Relaxed structures from a DFT study of a vacancy of S beside a vacancy of S in the same plane in free-standing monolayer GeS (puckered)

They can include metastable forms and reference structures, such as a clean host or a free molecule. Learned potentials proposed many of the starting structures, and made any amorphous part.

A slab (Ge50S48, charge -1, net moment 1 μB), relaxed in HSE06:
98
Lattice="17.7165 0 0 0 23.2662 0 0 0 19" pbc="T T F"
Ge 0.095 22.958 7.637
S 1.832 21.276 7.813
Ge 14.227 23.188 8.142
Ge 0.04 18.375 8.22
Ge 3.623 18.398 8.24
Ge 14.239 18.473 8.348
S 16.005 21.532 8.282
Ge 3.463 23.151 8.328
Ge 10.697 23.16 8.297
Ge 7.158 0.065 8.52
Ge 0.007 4.614 8.473
Ge 14.043 4.693 8.532
Ge 7.123 18.623 8.491
Ge 10.698 18.581 8.45
S 12.501 21.546 8.504
S 8.931 21.551 8.546
S 5.32 21.674 8.486
S 15.861 3.121 8.628
Ge 0.013 13.802 8.609
Ge 3.574 13.82 8.635
Ge 3.512 4.243 8.697
Ge 6.843 4.294 8.685
Ge 10.447 4.485 8.651
Ge 14.108 9.215 8.742
Ge 17.714 9.208 8.731
Ge 14.171 13.848 8.653
Ge 7.099 13.875 8.696
Ge 10.619 13.887 8.692
S 1.825 16.828 8.657
S 15.996 16.845 8.731
S 1.512 2.794 8.754
S 12.347 2.985 8.759
Ge 7.027 9.142 8.785
Ge 3.544 9.17 8.761
Ge 10.537 9.191 8.778
S 5.396 16.918 8.809
S 12.466 16.913 8.774
S 8.882 17.014 8.84
S 8.75 2.809 8.944
S 1.753 7.608 9.046
S 12.327 7.613 9.046
S 15.901 7.632 9.004
S 1.794 12.233 8.992
S 15.936 12.237 8.994
S 5.344 12.26 9.044
S 12.381 12.284 9.04
S 5.269 7.547 9.09
S 8.8 7.566 9.094
S 8.859 12.29 9.073
S 5.174 2.73 9.176
Ge 0.476 0.98 9.85
Ge 1.821 20.897 10.075
S 14.363 0.549 10.443
S 0.094 19.379 10.439
S 3.513 19.391 10.433
S 10.775 0.464 10.622
S 14.339 19.365 10.572
Ge 16.053 21.034 10.617
S 10.742 19.358 10.668
S 7.068 19.488 10.718
S 7.167 0.242 10.832
Ge 16.109 2.2 10.815
S 17.656 5.184 10.837
Ge 12.507 20.958 10.838
Ge 5.27 21.12 10.773
Ge 2.512 23.218 10.808
S 14.114 5.207 10.872
S 0.04 14.652 10.854
S 3.562 14.679 10.88
S 7.112 14.734 10.943
S 14.21 14.686 10.9
S 10.655 14.759 10.929
Ge 8.895 21.122 10.888
Ge 12.53 2.065 10.963
S 3.436 5.115 10.986
S 7.01 5.117 10.996
S 10.563 5.143 10.963
S 14.145 9.949 11.033
S 17.701 9.948 11.023
Ge 1.795 16.295 11.012
S 3.533 9.947 11.051
S 7.064 9.939 11.071
S 10.601 9.951 11.065
Ge 5.32 16.318 11.126
Ge 15.999 16.281 11.067
Ge 8.882 16.385 11.149
Ge 12.459 16.359 11.097
Ge 8.817 1.875 11.171
Ge 1.721 6.733 11.303
Ge 12.324 6.756 11.295
Ge 15.917 6.772 11.252
Ge 1.765 11.55 11.302
Ge 5.302 11.547 11.345
Ge 12.377 11.556 11.332
Ge 15.932 11.552 11.296
Ge 5.224 6.664 11.358
Ge 8.757 6.702 11.352
Ge 8.828 11.548 11.363

A slab (Ge50S48, charge -1, net moment 1 μB), relaxed in HSE06:
98
Lattice="17.7165 0 0 0 23.2662 0 0 0 19" pbc="T T F"
Ge 17.606 23.086 7.83
Ge 7.155 23.103 8.112
Ge 14.245 23.063 8.109
S 16.002 3.158 8.248
Ge 10.676 23.164 8.21
Ge 3.697 0.152 8.346
Ge 0.121 4.665 8.293
Ge 14.161 4.699 8.303
Ge 0.051 18.542 8.337
Ge 3.508 18.602 8.34
S 15.962 21.375 8.296
S 5.309 21.557 8.281
Ge 10.574 4.577 8.376
Ge 14.175 18.528 8.353
Ge 7.097 18.634 8.412
Ge 10.653 18.554 8.396
S 12.431 3.008 8.506
Ge 3.397 4.455 8.543
Ge 6.946 4.542 8.462
Ge 10.577 9.237 8.544
Ge 0.004 9.308 8.52
Ge 14.119 9.301 8.505
Ge 0.002 13.927 8.507
Ge 3.555 13.93 8.522
Ge 7.078 13.938 8.532
Ge 10.605 13.948 8.545
Ge 14.16 13.932 8.512
S 8.941 21.514 8.505
S 12.432 21.541 8.521
S 8.791 2.965 8.605
Ge 7.052 9.214 8.561
Ge 3.547 9.272 8.559
S 5.2 2.915 8.689
S 1.796 16.922 8.71
S 12.41 16.924 8.745
S 5.308 17.035 8.726
S 15.971 16.954 8.689
S 8.825 7.609 8.846
S 1.763 7.702 8.835
S 12.368 7.655 8.802
S 15.913 7.72 8.751
S 1.778 12.328 8.837
S 12.376 12.338 8.842
S 15.935 12.325 8.823
S 8.854 16.99 8.753
S 1.778 21.927 8.773
S 5.279 7.625 8.858
S 5.32 12.325 8.86
S 8.841 12.334 8.864
S 1.599 2.876 8.97
Ge 16.699 1.41 9.718
S 14.5 0.628 10.341
S 7.019 0.472 10.398
S 10.716 0.647 10.483
Ge 4.732 1.407 10.557
S 14.177 5.239 10.643
S 17.647 5.318 10.633
S 0.034 19.332 10.587
S 14.227 19.347 10.609
S 3.517 19.457 10.567
Ge 16.013 20.981 10.65
Ge 5.254 21.157 10.603
Ge 12.605 2.208 10.741
S 10.619 5.177 10.7
S 10.669 19.341 10.651
S 7.061 19.441 10.653
Ge 8.754 2.114 10.839
S 3.479 5.246 10.814
S 7.039 5.197 10.774
S 7.071 9.969 10.846
S 10.609 9.976 10.83
S 14.149 9.994 10.804
S 17.697 10.006 10.82
S 0.004 14.689 10.778
S 3.556 14.704 10.789
S 7.071 14.738 10.794
S 10.618 14.705 10.819
S 14.187 14.689 10.784
Ge 8.881 20.998 10.846
Ge 12.447 20.955 10.849
S 3.534 10.003 10.853
Ge 1.735 21.041 10.949
Ge 12.39 6.788 11.048
Ge 15.912 6.89 11.01
Ge 1.778 16.319 11.016
Ge 12.412 16.307 11.05
Ge 15.959 16.32 11.007
Ge 5.301 16.362 11.028
Ge 5.268 6.807 11.129
Ge 8.83 6.765 11.098
Ge 1.71 6.858 11.098
Ge 1.759 11.61 11.127
Ge 5.315 11.596 11.147
Ge 8.838 11.578 11.142
Ge 12.378 11.592 11.122
Ge 15.921 11.607 11.11
Ge 8.852 16.347 11.052
Ge 0.918 2.202 11.17

A slab (Ge50S48, charge -2), relaxed in HSE06:
98
Lattice="17.7165 0 0 0 23.2662 0 0 0 19" pbc="T T F"
Ge 0.094 22.918 7.595
S 1.821 21.287 7.936
Ge 14.257 23.128 8.195
Ge 0.047 18.454 8.329
Ge 3.646 18.494 8.383
Ge 14.237 18.501 8.442
S 16.009 21.49 8.389
Ge 10.7 23.132 8.376
Ge 0.045 4.588 8.475
Ge 14.093 4.69 8.545
Ge 7.123 0.045 8.632
Ge 10.698 18.6 8.565
Ge 7.135 18.678 8.647
S 12.495 21.516 8.591
S 15.893 3.122 8.66
Ge 3.511 4.258 8.683
Ge 6.887 4.345 8.689
Ge 10.486 4.495 8.667
Ge 0.035 13.886 8.676
Ge 3.596 13.904 8.718
Ge 14.187 13.922 8.725
S 1.849 16.896 8.744
S 8.929 21.54 8.667
S 5.315 21.669 8.671
Ge 3.377 23.167 8.666
S 1.549 2.796 8.758
S 12.383 3 8.789
Ge 3.565 9.223 8.788
Ge 7.051 9.2 8.817
Ge 10.567 9.249 8.808
Ge 0.023 9.258 8.755
Ge 14.143 9.269 8.768
Ge 7.115 13.948 8.788
Ge 10.634 13.952 8.776
S 16.001 16.875 8.798
S 12.463 16.926 8.867
S 5.407 16.971 8.936
S 8.888 17.03 8.947
S 8.781 2.843 8.973
S 15.931 7.686 9.023
S 1.816 12.307 9.04
S 15.96 12.308 9.036
S 5.219 2.791 9.141
S 5.294 7.606 9.105
S 8.828 7.626 9.111
S 1.778 7.662 9.062
S 12.358 7.672 9.059
S 5.362 12.326 9.102
S 8.873 12.347 9.129
S 12.399 12.341 9.086
Ge 0.516 0.879 9.804
Ge 1.837 20.999 10.211
S 14.391 0.551 10.472
S 0.098 19.366 10.543
S 3.503 19.432 10.582
S 10.806 0.495 10.678
S 14.335 19.353 10.67
Ge 16.08 21.022 10.719
Ge 16.212 2.143 10.831
S 17.687 5.218 10.845
S 10.751 19.357 10.786
S 7.202 0.301 10.937
S 14.146 5.247 10.881
S 0.057 14.71 10.921
S 7.1 19.479 10.878
Ge 12.527 20.957 10.926
Ge 5.257 21.144 10.938
Ge 12.592 2.073 10.993
S 3.464 5.157 10.99
S 7.041 5.172 11.009
S 10.597 5.195 10.971
S 0.008 10 11.046
S 3.572 14.725 10.967
S 14.228 14.718 10.978
S 7.124 14.762 11.044
S 10.669 14.774 11.023
Ge 8.909 21.117 11.007
S 3.551 9.996 11.08
S 7.083 9.983 11.107
S 10.626 9.996 11.097
S 14.174 10.001 11.059
Ge 16.011 16.343 11.124
Ge 1.809 16.365 11.084
Ge 8.859 1.922 11.212
Ge 5.333 16.359 11.233
Ge 8.899 16.412 11.246
Ge 12.472 16.382 11.184
Ge 2.393 23.192 11.211
Ge 1.744 6.759 11.316
Ge 12.365 6.795 11.302
Ge 15.954 6.796 11.265
Ge 1.786 11.601 11.337
Ge 15.959 11.604 11.327
Ge 5.242 6.704 11.369
Ge 8.79 6.748 11.364
Ge 5.321 11.59 11.388
Ge 8.85 11.588 11.405
Ge 12.403 11.602 11.367

A slab (Ge50S48, charge +2), relaxed in r2SCAN+rVV10:
98
Lattice="17.6653 0 0 0 23.0312 0 0 0 19" pbc="T T F"
S 15.955 3.1 7.639
Ge 0.153 4.575 7.583
Ge 14.116 4.703 7.779
Ge 10.699 0.018 7.946
Ge 10.595 4.552 7.892
Ge 14.291 22.861 7.892
Ge 7.062 0.084 7.974
Ge 7.004 4.492 8
Ge 0.142 22.891 7.968
S 12.44 2.982 8.08
Ge 3.463 4.497 8.09
Ge 7.082 9.123 8.092
Ge 10.569 9.128 8.082
Ge 0.015 9.219 8.08
Ge 3.581 9.193 8.101
Ge 14.115 9.169 8.057
Ge 3.465 18.29 8.072
S 8.825 2.904 8.213
Ge 3.557 13.738 8.181
Ge 7.073 13.754 8.178
Ge 10.576 13.792 8.172
Ge 14.109 13.793 8.157
Ge 17.663 13.765 8.175
Ge 0.064 18.375 8.192
Ge 14.139 18.447 8.163
Ge 6.993 18.491 8.177
Ge 10.578 18.522 8.192
S 5.001 21.629 8.165
S 5.208 2.836 8.3
S 12.36 7.527 8.322
S 1.79 7.593 8.341
S 15.919 7.559 8.321
S 8.827 21.499 8.318
S 5.305 7.519 8.369
S 8.825 7.472 8.362
S 16.065 21.264 8.353
S 12.438 21.404 8.358
S 1.669 2.894 8.512
S 5.322 12.134 8.486
S 1.773 12.151 8.473
S 8.838 12.16 8.484
S 12.341 12.184 8.472
S 15.877 12.176 8.467
S 1.77 16.694 8.502
S 5.297 16.83 8.503
S 15.921 16.838 8.489
S 12.33 16.895 8.521
S 8.762 16.968 8.578
Ge 16.585 1.688 9.381
Ge 3.922 22.943 9.841
S 1.694 22.4 9.947
S 17.645 5.214 9.976
S 14.515 0.836 10.088
S 14.176 5.143 10.145
S 10.759 0.775 10.223
S 10.628 5.113 10.235
S 7.075 0.703 10.307
S 7.041 5.116 10.314
Ge 12.611 2.412 10.4
S 3.526 5.218 10.358
S 3.542 9.792 10.429
S 7.086 9.77 10.415
S 10.599 9.768 10.402
S 14.123 9.789 10.38
S 17.655 9.819 10.401
S 3.494 19.117 10.397
Ge 5.085 20.755 10.359
Ge 8.939 2.345 10.54
S 3.557 14.419 10.503
S 17.653 14.447 10.496
S 7.066 14.479 10.49
S 10.571 14.536 10.479
S 14.108 14.516 10.459
S 0.003 19.065 10.53
S 14.16 19.192 10.47
S 10.567 19.312 10.478
S 6.941 19.454 10.502
Ge 5.196 2.142 10.554
Ge 8.847 6.715 10.638
Ge 12.388 6.731 10.588
Ge 1.758 6.828 10.597
Ge 15.845 6.796 10.577
Ge 0.706 2.988 10.743
Ge 5.331 6.809 10.659
Ge 15.873 11.416 10.749
Ge 15.947 20.77 10.704
Ge 12.423 20.857 10.709
Ge 8.877 21.032 10.667
Ge 1.772 11.41 10.765
Ge 5.329 11.382 10.78
Ge 8.843 11.379 10.769
Ge 12.35 11.388 10.751
Ge 1.779 16.004 10.821
Ge 5.292 16.044 10.823
Ge 12.349 16.133 10.81
Ge 15.895 16.084 10.802
Ge 8.801 16.101 10.857
Ge 1.728 20.387 11.417

A slab (Ge50S48, charge +2), relaxed in rev-vdW-DF2:
98
Lattice="18.3517 0 0 0 21.881 0 0 0 19" pbc="T T F"
S 16.601 2.96 7.598
Ge 0.14 4.451 7.584
Ge 14.695 4.542 7.776
Ge 0.126 21.619 7.829
Ge 14.843 21.707 7.827
Ge 11.054 4.371 7.886
Ge 11.072 0.061 7.968
S 12.952 2.77 8.022
Ge 7.309 4.349 7.99
Ge 7.346 8.677 8.041
Ge 10.952 8.682 8.028
Ge 3.726 8.819 8.046
Ge 14.654 8.8 7.971
Ge 0.008 8.878 8.001
Ge 7.262 0.155 8.064
S 9.184 2.714 8.133
Ge 3.541 4.357 8.077
Ge 3.722 13.1 8.139
Ge 7.355 13.11 8.124
Ge 10.964 13.146 8.106
Ge 14.616 13.142 8.075
Ge 18.35 13.129 8.112
Ge 0.081 17.42 8.13
Ge 14.683 17.531 8.097
S 5.384 2.698 8.235
S 12.829 7.102 8.183
S 1.852 7.236 8.223
S 16.528 7.175 8.183
Ge 3.604 17.439 8.162
Ge 7.246 17.653 8.201
Ge 10.969 17.652 8.155
S 16.656 20.014 8.208
S 9.139 6.953 8.263
S 5.502 7.065 8.272
S 1.86 11.479 8.338
S 12.778 11.485 8.332
S 16.467 11.511 8.312
S 12.914 20.251 8.269
S 9.118 20.395 8.316
S 5.174 20.526 8.332
S 5.555 11.448 8.381
S 9.177 11.477 8.371
S 1.877 15.724 8.436
S 16.552 15.871 8.354
S 12.785 15.975 8.404
S 1.718 2.7 8.478
S 5.485 15.93 8.458
S 9.081 16.07 8.474
Ge 17.278 1.525 9.338
Ge 3.945 0.144 9.742
S 1.7 21.245 9.819
S 18.328 5.001 10.007
S 15.14 0.704 10.079
S 14.738 4.887 10.178
S 11.188 0.667 10.297
S 11.077 4.814 10.287
S 7.34 0.758 10.421
Ge 13.157 2.304 10.375
S 7.263 4.73 10.392
S 3.606 4.979 10.399
S 3.688 9.245 10.435
S 7.373 9.191 10.414
S 10.987 9.168 10.403
S 14.65 9.245 10.357
S 18.32 9.316 10.381
S 14.629 13.694 10.436
Ge 9.348 2.313 10.52
Ge 12.899 6.507 10.535
Ge 16.452 6.602 10.519
S 3.713 13.577 10.527
S 18.328 13.597 10.497
S 7.351 13.672 10.493
S 10.965 13.734 10.472
S 0.018 17.954 10.513
S 3.641 18.049 10.544
S 14.727 18.114 10.465
S 10.994 18.283 10.508
Ge 5.642 2.481 10.596
Ge 9.221 6.417 10.601
Ge 5.483 6.552 10.631
Ge 1.809 6.658 10.558
S 7.212 18.365 10.565
Ge 16.577 19.706 10.609
Ge 0.775 2.773 10.746
Ge 9.179 10.834 10.715
Ge 12.799 10.848 10.675
Ge 1.84 10.916 10.695
Ge 5.555 10.853 10.733
Ge 16.468 10.933 10.665
Ge 16.496 15.282 10.728
Ge 12.811 15.359 10.745
Ge 5.318 19.776 10.668
Ge 12.917 19.832 10.662
Ge 9.199 19.994 10.694
Ge 1.845 15.181 10.795
Ge 5.503 15.251 10.818
Ge 9.142 15.34 10.804
Ge 1.765 19.33 11.416

A slab (Ge50S48, charge +1, net moment 1 μB), relaxed in rev-vdW-DF2:
98
Lattice="18.3517 0 0 0 21.881 0 0 0 19" pbc="T T F"
Ge 18.255 21.723 7.841
S 16.568 2.963 7.926
Ge 0.103 4.463 7.901
Ge 14.743 21.762 8.04
Ge 14.661 4.544 8.105
Ge 7.307 21.846 8.135
Ge 11.026 0.053 8.188
Ge 10.999 4.389 8.167
Ge 7.317 4.465 8.237
Ge 3.708 0.063 8.332
S 9.139 2.75 8.344
S 5.434 2.843 8.282
S 12.906 2.787 8.277
Ge 3.531 4.408 8.309
Ge 0.06 17.421 8.329
Ge 14.678 17.494 8.343
S 16.554 20.034 8.272
Ge 7.352 8.747 8.38
Ge 3.719 8.845 8.384
Ge 10.979 8.769 8.382
Ge 14.651 8.796 8.353
Ge 0.014 8.865 8.382
Ge 14.656 13.133 8.42
Ge 18.348 13.128 8.434
Ge 3.62 17.466 8.384
Ge 7.327 17.553 8.403
Ge 11.012 17.551 8.393
S 5.403 20.204 8.426
S 16.532 7.165 8.548
Ge 3.707 13.131 8.456
Ge 7.355 13.142 8.453
Ge 10.999 13.15 8.455
S 9.172 20.285 8.488
S 12.87 20.267 8.475
S 5.499 7.118 8.571
S 9.174 7.083 8.589
S 12.821 7.13 8.553
S 1.866 7.235 8.576
S 16.535 15.865 8.621
S 1.681 2.718 8.737
S 1.853 11.497 8.678
S 5.545 11.487 8.714
S 9.178 11.505 8.701
S 12.825 11.491 8.682
S 16.491 11.489 8.67
S 1.857 15.747 8.661
S 5.49 15.912 8.681
S 9.166 15.938 8.71
S 12.829 15.896 8.694
S 1.808 20.592 8.921
Ge 17.236 1.485 9.644
S 15.06 0.689 10.317
Ge 5.004 1.684 10.312
S 18.334 4.986 10.337
S 7.182 0.615 10.46
S 11.074 0.668 10.511
S 14.705 4.863 10.509
Ge 13.027 2.283 10.621
S 7.315 4.824 10.624
S 11.028 4.775 10.567
Ge 9.127 2.266 10.7
S 3.662 4.905 10.654
S 14.668 9.244 10.732
S 0.019 18.036 10.677
S 3.626 18.085 10.737
S 7.304 18.222 10.741
S 11.031 18.237 10.726
S 14.737 18.178 10.682
Ge 16.589 19.787 10.68
S 7.361 9.23 10.758
S 11.005 9.249 10.757
S 3.688 9.278 10.769
S 18.344 9.302 10.754
S 3.7 13.661 10.822
S 7.35 13.725 10.81
S 11.005 13.711 10.818
S 14.672 13.702 10.775
S 18.333 13.654 10.797
Ge 5.436 19.805 10.827
Ge 9.175 6.429 10.92
Ge 5.515 6.522 10.916
Ge 12.836 6.453 10.878
Ge 1.875 6.584 10.891
Ge 16.424 6.572 10.867
Ge 12.899 19.845 10.866
Ge 9.173 19.879 10.881
Ge 0.755 2.753 11.001
Ge 1.847 10.932 11.031
Ge 9.176 10.884 11.047
Ge 12.83 10.888 11.028
Ge 16.488 10.921 11.02
Ge 1.838 15.282 11.032
Ge 12.844 15.347 11.048
Ge 16.516 15.328 11.003
Ge 5.547 10.891 11.061
Ge 5.505 15.34 11.053
Ge 9.179 15.362 11.066
Ge 1.789 19.622 11.159

A slab (Ge50S48), relaxed in rev-vdW-DF2:
98
Lattice="18.3517 0 0 0 21.881 0 0 0 19" pbc="T T F"
Ge 18.275 21.72 7.86
S 16.569 2.941 8.028
Ge 0.134 4.403 8.015
Ge 7.356 21.802 8.109
Ge 14.735 21.758 8.063
Ge 11.03 0.007 8.203
Ge 14.661 4.527 8.194
S 16.533 20.035 8.245
S 5.456 20.201 8.245
S 12.887 2.795 8.341
Ge 10.956 4.382 8.264
Ge 0.051 17.433 8.31
Ge 3.614 17.508 8.318
Ge 14.684 17.459 8.315
Ge 3.782 0.168 8.405
S 9.114 2.733 8.443
Ge 7.236 4.377 8.355
Ge 7.331 8.731 8.446
Ge 0.019 8.847 8.444
Ge 10.965 8.757 8.437
Ge 14.648 8.782 8.416
Ge 0.003 13.126 8.443
Ge 14.661 13.123 8.43
Ge 11.028 17.505 8.355
Ge 7.34 17.576 8.39
S 5.401 2.725 8.529
Ge 3.555 4.298 8.455
Ge 3.713 8.821 8.455
Ge 3.703 13.14 8.462
Ge 7.342 13.155 8.462
Ge 10.993 13.155 8.469
S 9.22 20.214 8.46
S 12.877 20.238 8.466
S 12.812 7.122 8.623
S 16.531 7.154 8.621
S 1.852 15.766 8.617
S 12.849 15.839 8.646
S 16.536 15.84 8.584
S 5.483 15.939 8.632
S 9.18 15.9 8.644
S 5.488 7.104 8.665
S 9.159 7.079 8.656
S 1.861 7.217 8.658
S 1.856 11.497 8.698
S 5.536 11.493 8.733
S 9.163 11.515 8.717
S 12.823 11.484 8.689
S 16.501 11.482 8.684
S 1.803 20.52 8.796
S 1.666 2.658 8.905
Ge 17.238 1.429 9.726
S 15.028 0.647 10.354
S 18.325 4.973 10.436
S 7.235 0.448 10.458
S 11.076 0.607 10.533
Ge 4.99 1.493 10.6
S 14.694 4.855 10.594
S 3.615 18.165 10.644
Ge 16.586 19.75 10.646
Ge 5.402 19.953 10.614
Ge 13.005 2.232 10.669
S 7.31 4.826 10.726
S 11.014 4.778 10.655
S 0.002 18.024 10.651
S 14.736 18.128 10.654
S 7.313 18.194 10.711
S 11.058 18.151 10.689
Ge 9.077 2.133 10.775
S 3.643 4.91 10.781
S 3.683 9.304 10.829
S 7.352 9.261 10.812
S 10.994 9.278 10.8
S 14.664 9.268 10.782
S 18.344 9.325 10.805
S 3.697 13.706 10.809
S 11 13.725 10.819
S 14.682 13.697 10.776
S 18.345 13.683 10.794
S 7.334 13.775 10.802
Ge 12.894 19.776 10.848
Ge 12.819 6.445 10.948
Ge 16.42 6.558 10.937
Ge 9.168 19.795 10.856
Ge 9.158 6.428 10.988
Ge 5.509 6.51 11.014
Ge 1.872 6.578 10.977
Ge 12.825 10.919 11.037
Ge 16.489 10.947 11.036
Ge 1.842 15.337 10.986
Ge 16.52 15.348 10.968
Ge 5.496 15.414 11.001
Ge 9.171 15.415 11.007
Ge 12.849 15.35 11.008
Ge 1.773 19.709 11.029
Ge 0.698 2.727 11.14
Ge 5.539 10.927 11.082
Ge 9.166 10.919 11.063
Ge 1.844 10.962 11.054

A slab (Ge50S48, charge -1, net moment 1 μB), relaxed in rev-vdW-DF2:
98
Lattice="18.3517 0 0 0 21.881 0 0 0 19" pbc="T T F"
Ge 0.114 21.711 7.905
S 5.6 20.132 8.095
Ge 7.456 21.775 8.1
Ge 3.885 0.015 8.193
Ge 3.68 17.445 8.172
S 1.983 20.171 8.167
Ge 14.771 0.034 8.298
Ge 0.022 17.479 8.258
Ge 7.397 17.486 8.317
Ge 11.073 17.483 8.345
Ge 11.061 21.87 8.289
Ge 0.019 4.32 8.368
Ge 7.194 4.308 8.449
Ge 10.963 4.369 8.418
Ge 14.647 4.449 8.405
Ge 3.678 13.119 8.405
Ge 7.341 13.143 8.437
Ge 18.345 13.096 8.414
Ge 14.715 17.509 8.352
S 16.571 20.2 8.432
S 9.104 2.727 8.548
Ge 3.473 4.156 8.543
Ge 3.649 8.72 8.499
Ge 7.27 8.682 8.491
Ge 10.933 8.737 8.493
Ge 0.001 8.752 8.497
Ge 14.643 8.768 8.494
Ge 11.007 13.133 8.473
Ge 14.673 13.099 8.452
S 1.831 15.809 8.497
S 5.545 15.838 8.525
S 9.268 20.164 8.463
S 12.912 20.267 8.526
S 5.37 2.621 8.581
S 12.836 2.758 8.583
S 9.24 15.834 8.581
S 12.904 15.847 8.635
S 16.53 15.855 8.574
S 1.626 2.522 8.739
S 16.476 2.817 8.652
S 5.442 7.045 8.743
S 9.111 7.059 8.723
S 12.783 7.126 8.703
S 16.49 7.135 8.702
S 1.835 11.477 8.677
S 5.515 11.496 8.692
S 9.167 11.501 8.711
S 12.831 11.465 8.711
S 16.504 11.453 8.699
S 1.825 7.114 8.756
Ge 0.473 0.943 10.214
S 7.237 0.363 10.46
S 3.664 18.135 10.471
Ge 1.883 19.884 10.495
Ge 5.43 19.867 10.464
S 10.991 0.523 10.64
Ge 4.916 1.277 10.562
S 0.079 18.111 10.58
S 7.341 18.082 10.64
S 14.784 0.54 10.651
S 18.311 4.879 10.741
S 0.015 13.717 10.747
S 3.677 13.735 10.733
S 11.07 18.081 10.678
S 14.763 18.133 10.698
S 7.258 4.78 10.81
S 10.953 4.834 10.79
S 14.627 4.925 10.77
S 3.665 9.325 10.844
S 7.307 9.292 10.833
S 10.962 9.295 10.846
S 18.346 9.314 10.848
S 11.024 13.724 10.813
S 14.709 13.702 10.791
S 7.342 13.764 10.772
Ge 9.174 19.694 10.847
Ge 16.63 19.759 10.776
Ge 9.022 2.064 10.858
Ge 12.891 2.122 10.917
S 3.602 4.777 10.869
S 14.653 9.291 10.853
Ge 1.849 15.389 10.877
Ge 5.505 15.417 10.9
Ge 16.546 15.368 10.941
Ge 12.896 19.755 10.89
Ge 16.632 2.277 10.998
Ge 12.778 6.518 11.043
Ge 16.507 6.527 11.04
Ge 1.833 10.965 11.042
Ge 5.498 10.959 11.049
Ge 9.182 15.41 10.952
Ge 12.873 15.352 10.996
Ge 5.419 6.408 11.087
Ge 9.084 6.432 11.061
Ge 1.815 6.456 11.095
Ge 9.133 10.939 11.06
Ge 12.812 10.932 11.064
Ge 16.501 10.94 11.059

A slab (Ge50S48, charge -2), relaxed in rev-vdW-DF2:
98
Lattice="18.3517 0 0 0 21.881 0 0 0 19" pbc="T T F"
S 5.606 20.066 7.989
S 1.978 20.219 8.032
Ge 7.428 21.732 8.006
Ge 3.896 21.857 8.027
Ge 3.677 17.47 8.089
Ge 14.731 0.001 8.194
Ge 7.407 17.425 8.158
Ge 0.018 17.534 8.17
Ge 11.07 17.452 8.226
Ge 11.042 21.835 8.176
Ge 0.112 21.874 8.209
Ge 0.031 4.236 8.307
Ge 10.967 4.356 8.342
Ge 14.681 4.395 8.337
Ge 3.665 13.146 8.31
Ge 7.345 13.148 8.336
Ge 18.339 13.122 8.338
S 5.569 15.78 8.325
Ge 14.711 17.53 8.286
S 9.257 20.132 8.332
S 16.558 20.232 8.33
Ge 3.461 4.122 8.431
Ge 7.178 4.3 8.364
Ge 0 8.738 8.425
Ge 3.638 8.725 8.419
Ge 7.276 8.703 8.415
Ge 10.952 8.738 8.425
Ge 14.665 8.749 8.431
Ge 11.025 13.108 8.375
Ge 14.686 13.101 8.371
S 1.804 15.83 8.37
S 9.253 15.78 8.445
S 12.876 20.218 8.399
S 5.372 2.621 8.489
S 9.095 2.727 8.457
S 12.832 2.741 8.507
S 12.909 15.836 8.516
S 16.528 15.878 8.468
S 16.499 2.746 8.579
S 9.115 7.076 8.648
S 12.803 7.12 8.632
S 16.507 7.111 8.637
S 12.859 11.448 8.625
S 1.826 11.497 8.589
S 5.498 11.512 8.586
S 9.186 11.479 8.601
S 16.51 11.459 8.621
S 1.666 2.476 8.731
S 1.821 7.11 8.678
S 5.444 7.068 8.657
S 7.22 0.322 10.356
Ge 4.84 1.193 10.413
S 3.708 18.017 10.372
Ge 5.404 19.738 10.359
Ge 1.794 20.126 10.351
S 10.962 0.487 10.525
S 14.728 0.46 10.543
S 7.351 18.024 10.488
S 0.073 18.173 10.47
Ge 0.816 1.001 10.591
S 3.666 13.792 10.623
S 11.045 18.042 10.554
S 14.731 18.12 10.626
S 7.258 4.789 10.725
S 10.955 4.833 10.709
S 18.325 4.842 10.677
S 14.643 4.885 10.697
S 7.303 9.325 10.749
S 11.039 13.706 10.706
S 14.718 13.727 10.699
S 0.011 13.751 10.657
S 7.343 13.755 10.656
Ge 1.843 15.455 10.746
Ge 5.493 15.489 10.714
Ge 9.16 19.653 10.71
Ge 16.639 19.811 10.657
Ge 8.989 2.014 10.753
Ge 12.885 2.063 10.828
S 3.611 4.777 10.763
S 0.001 9.325 10.772
S 3.66 9.346 10.758
S 10.975 9.302 10.772
S 14.673 9.287 10.785
Ge 9.182 15.379 10.821
Ge 16.551 15.412 10.829
Ge 12.878 19.725 10.771
Ge 16.687 2.1 10.898
Ge 1.83 10.985 10.948
Ge 5.49 10.992 10.942
Ge 12.874 15.363 10.877
Ge 1.814 6.427 11.011
Ge 5.413 6.41 10.994
Ge 9.088 6.431 10.977
Ge 12.804 6.488 10.963
Ge 16.523 6.478 10.969
Ge 12.83 10.931 10.976
Ge 16.51 10.948 10.976
Ge 9.145 10.964 10.951
